Relaxed surfaces of MnO2 (P42/mnm)

Miller indices refer to the conventional cell with roughly a = 4.4 Å, c = 2.9 Å. A slab's termination, or an adsorbate's site, needn't be the most stable one. Unless it was free, the lattice is the bulk crystal's, which may come from another functional.

A (110) slab with H2O added as an adsorbate (2 H, 12 Mn and 25 O atoms, net moment 2 μB), relaxed in r2SCAN+U with the first 12 atoms held:
39
Lattice="5.7588 0 0 0 6.2041 0 0 0 22.901" pbc="T T F"
O 5.754 0.001 5.83
O 2.875 0.001 5.885
O 1.4 1.902 6.883
O 4.349 1.902 6.884
O 1.4 4.303 6.883
O 4.35 4.303 6.882
Mn 1.466 0.001 7.039
Mn 4.283 0 7.039
Mn 2.875 3.102 7.032
Mn 5.754 3.102 7.172
O 2.875 0 8.283
O 5.754 0 8.294
O 2.874 3.099 9.041
O 5.754 3.099 8.978
O 1.436 1.21 10.195
O 4.314 1.21 10.196
Mn 1.429 3.1 10.211
Mn 4.32 3.1 10.211
O 1.433 4.99 10.19
O 4.315 4.99 10.189
Mn 2.874 6.2 10.221
Mn 5.754 6.203 10.17
O 2.875 3.106 11.401
O 5.754 3.103 11.418
O 5.753 0.001 12.086
O 2.874 6.19 12.095
Mn 2.874 3.124 13.182
Mn 1.394 0.001 13.323
Mn 4.354 0 13.324
O 1.48 1.902 13.398
O 4.269 1.903 13.404
O 1.458 4.307 13.405
O 4.291 4.307 13.406
Mn 5.755 3.095 13.455
O 5.753 0.043 14.489
O 2.873 6.161 14.595
H 2.872 0.727 15.177
O 0.002 3.009 15.254
H 5.753 2.059 15.459

A (110) slab with H2O added as an adsorbate (2 H, 12 Mn and 25 O atoms, net moment 2 μB), relaxed in r2SCAN+U with the first 12 atoms held:
39
Lattice="5.7588 0 0 0 6.2041 0 0 0 22.901" pbc="T T F"
O 5.754 0.001 5.83
O 2.875 0.001 5.885
O 1.4 1.902 6.883
O 4.349 1.902 6.884
O 1.4 4.303 6.883
O 4.35 4.303 6.882
Mn 1.466 0.001 7.039
Mn 4.283 0 7.039
Mn 2.875 3.102 7.032
Mn 5.754 3.102 7.172
O 2.875 0 8.283
O 5.754 0 8.294
O 2.874 3.176 9.048
O 5.755 3.167 8.982
O 1.443 1.264 10.135
O 4.307 1.264 10.134
Mn 2.875 0.051 10.238
Mn 5.754 0.053 10.19
Mn 1.471 3.144 10.209
Mn 4.278 3.145 10.207
O 4.312 5.033 10.248
O 1.436 5.033 10.25
O 5.752 3.077 11.394
O 2.877 3.093 11.455
O 2.876 0.158 12.081
O 5.751 0.185 12.076
Mn 0 3.185 13.163
Mn 1.415 0.103 13.349
Mn 2.872 3.229 13.334
O 1.395 4.398 13.266
O 4.36 4.396 13.277
Mn 4.332 0.102 13.353
O 1.422 2.03 13.508
O 4.326 2.038 13.548
O 5.753 0.047 14.496
O 2.873 6.166 14.522
H 2.855 4.785 15.122
O 2.804 3.742 15.261
H 3.597 3.458 15.731

A (110) slab (12 Mn and 24 O atoms, net moment 4 μB), relaxed in r2SCAN+U with the first 12 atoms held:
36
Lattice="5.7588 0 0 0 6.2041 0 0 0 22.901" pbc="T T F"
O 5.754 0.001 5.83
O 2.875 0.001 5.885
O 1.4 1.902 6.883
O 4.349 1.902 6.884
O 1.4 4.303 6.883
O 4.35 4.303 6.882
Mn 1.466 0.001 7.039
Mn 4.283 0 7.039
Mn 2.875 3.102 7.032
Mn 5.754 3.102 7.172
O 2.875 0 8.283
O 5.754 0 8.294
O 2.875 3.102 9.037
O 5.754 3.102 8.979
Mn 2.875 0 10.228
Mn 5.754 0 10.174
O 1.435 1.211 10.201
O 4.314 1.211 10.201
Mn 1.435 3.102 10.201
Mn 4.314 3.102 10.201
O 1.435 4.992 10.2
O 4.314 4.993 10.2
O 2.875 3.103 11.422
O 5.754 3.102 11.364
O 2.875 6.203 12.107
O 5.754 6.203 12.118
Mn 2.875 3.102 13.231
Mn 4.346 0 13.362
Mn 5.754 3.101 13.368
Mn 1.404 6.203 13.362
O 1.469 1.901 13.517
O 4.28 1.9 13.518
O 1.469 4.302 13.519
O 4.28 4.302 13.518
O 5.754 0 14.516
O 2.875 6.203 14.57

A (110) slab with NH3 added as an adsorbate (3 H, 12 Mn, 1 N and 24 O atoms, net moment 2 μB), relaxed in r2SCAN+U with the first 12 atoms held:
40
Lattice="5.7588 0 0 0 6.2041 0 0 0 22.901" pbc="T T F"
O 5.754 0.001 5.83
O 2.875 0.001 5.885
O 1.4 1.902 6.883
O 4.349 1.902 6.884
O 1.4 4.303 6.883
O 4.35 4.303 6.882
Mn 1.466 0.001 7.039
Mn 4.283 0 7.039
Mn 2.875 3.102 7.032
Mn 5.754 3.102 7.172
O 2.875 0 8.283
O 5.754 0 8.294
O 2.874 3.126 9.039
O 5.754 3.133 8.973
Mn 2.875 0.021 10.191
Mn 5.755 0.019 10.216
O 1.429 1.23 10.172
O 4.305 1.23 10.159
Mn 1.432 3.116 10.202
Mn 4.317 3.116 10.203
O 1.451 5.008 10.217
O 4.316 5.008 10.23
O 2.875 3.072 11.404
O 5.753 3.094 11.399
O 2.877 0.1 12.09
O 5.755 0.071 12.104
Mn 2.873 3.129 13.182
Mn 1.479 0.029 13.344
Mn 4.276 0.037 13.345
O 1.474 4.337 13.322
O 4.256 4.34 13.345
Mn 5.753 3.157 13.4
O 1.467 1.952 13.506
O 4.297 1.956 13.494
O 2.875 0.001 14.505
O 0.001 6.157 14.596
H 0.006 5.25 15.042
N 5.749 3.5 15.311
H 0.785 3.004 15.705
H 4.93 3.036 15.695

A (110) slab with NH3 added as an adsorbate (3 H, 12 Mn, 1 N and 24 O atoms, net moment 2 μB), relaxed in r2SCAN+U with the first 12 atoms held:
40
Lattice="5.7588 0 0 0 6.2041 0 0 0 22.901" pbc="T T F"
O 5.754 0.001 5.83
O 2.875 0.001 5.885
O 1.4 1.902 6.883
O 4.349 1.902 6.884
O 1.4 4.303 6.883
O 4.35 4.303 6.882
Mn 1.466 0.001 7.039
Mn 4.283 0 7.039
Mn 2.875 3.102 7.032
Mn 5.754 3.102 7.172
O 2.875 0 8.283
O 5.754 0 8.294
O 2.875 3.115 9.044
O 5.754 3.113 8.98
Mn 2.875 0.009 10.24
Mn 5.754 0.009 10.198
O 1.442 1.226 10.184
O 4.309 1.226 10.185
Mn 1.473 3.108 10.203
Mn 4.277 3.108 10.203
O 1.439 4.994 10.209
O 4.309 4.994 10.208
O 2.875 3.096 11.449
O 5.754 3.093 11.386
O 2.875 0.033 12.091
O 5.754 0.04 12.087
Mn 5.754 3.116 13.155
Mn 2.875 3.128 13.34
Mn 1.423 0.02 13.369
Mn 4.326 0.02 13.369
O 1.403 4.306 13.401
O 4.348 4.306 13.396
O 1.41 1.943 13.464
O 4.338 1.943 13.467
O 5.754 0.008 14.522
O 2.875 6.186 14.53
N 2.875 3.329 15.358
H 2.875 4.348 15.484
H 2.05 2.895 15.752
H 3.701 2.896 15.752

A (110) slab (12 Mn and 24 O atoms, net moment 3 μB), relaxed in r2SCAN+U with the first 12 atoms held:
36
Lattice="5.7588 0 0 0 6.2041 0 0 0 22.901" pbc="T T F"
O 5.754 0.001 5.83
O 2.875 0.001 5.885
O 1.4 1.902 6.883
O 4.349 1.902 6.884
O 1.4 4.303 6.883
O 4.35 4.303 6.882
Mn 1.466 0.001 7.039
Mn 4.283 0 7.039
Mn 2.875 3.102 7.032
Mn 5.754 3.102 7.172
O 2.875 0 8.283
O 5.754 0 8.294
O 2.875 3.112 9.019
O 5.754 3.112 8.975
Mn 2.875 0.007 10.227
Mn 5.754 0.007 10.208
O 1.442 1.223 10.188
O 4.308 1.223 10.189
Mn 1.466 3.109 10.195
Mn 4.283 3.109 10.195
O 1.441 4.994 10.203
O 4.307 4.994 10.202
O 2.875 3.104 11.389
O 5.754 3.103 11.403
O 2.875 0.018 12.102
O 5.754 0.019 12.085
Mn 5.754 3.114 13.204
Mn 2.875 3.114 13.322
Mn 1.433 0.012 13.376
Mn 4.316 0.014 13.377
O 1.41 1.929 13.493
O 4.337 1.93 13.49
O 1.412 4.3 13.476
O 4.34 4.302 13.48
O 2.875 0.009 14.503
O 5.754 0.009 14.513
